Relaxed surfaces of ThCu4Ag (F-43m)

Miller indices refer to the conventional cell with roughly a = 7.3 Å. A slab's termination, or an adsorbate's site, needn't be the most stable one. Unless it was free, the lattice is the bulk crystal's, which may come from another functional.

A (110) slab with S added as an adsorbate (3 Ag, 12 Cu, 1 S and 3 Th atoms), relaxed in r2SCAN with the first 11 atoms held:
19
Lattice="5.1073 0 0 0 7.2228 0 0 0 23.3233" pbc="T T F"
Cu 0 2.698 6.804
Th 2.554 3.639 7.78
Cu 1.278 0.842 7.906
Cu 3.83 0.842 7.906
Ag 0 5.446 7.965
Cu 2.554 6.297 9.04
Cu 0 2.767 9.193
Th 0 0.008 10.412
Ag 2.554 1.907 10.412
Cu 1.307 4.5 10.412
Cu 3.801 4.5 10.412
Cu 0.001 2.76 11.666
Cu 2.553 6.175 11.739
Ag 0 5.483 12.733
Cu 1.35 0.778 12.792
Cu 3.756 0.775 12.794
Th 2.554 3.693 13.367
Cu 5.105 2.17 14.079
S 0.012 4.157 14.911

A (110) slab (3 Ag, 12 Cu and 3 Th atoms), relaxed in r2SCAN with the first 11 atoms held:
18
Lattice="5.1073 0 0 0 7.2228 0 0 0 23.3233" pbc="T T F"
Cu 0 2.698 6.804
Th 2.554 3.639 7.78
Cu 1.278 0.842 7.906
Cu 3.83 0.842 7.906
Ag 0 5.446 7.965
Cu 2.554 6.297 9.04
Cu 0 2.767 9.193
Th 0 0.008 10.412
Ag 2.554 1.907 10.412
Cu 1.307 4.5 10.412
Cu 3.801 4.5 10.412
Cu 0 2.761 11.626
Cu 2.554 6.303 11.781
Cu 1.276 0.843 12.918
Cu 3.831 0.843 12.918
Ag 0 5.445 12.852
Th 2.554 3.643 13.031
Cu 0 2.709 14.017
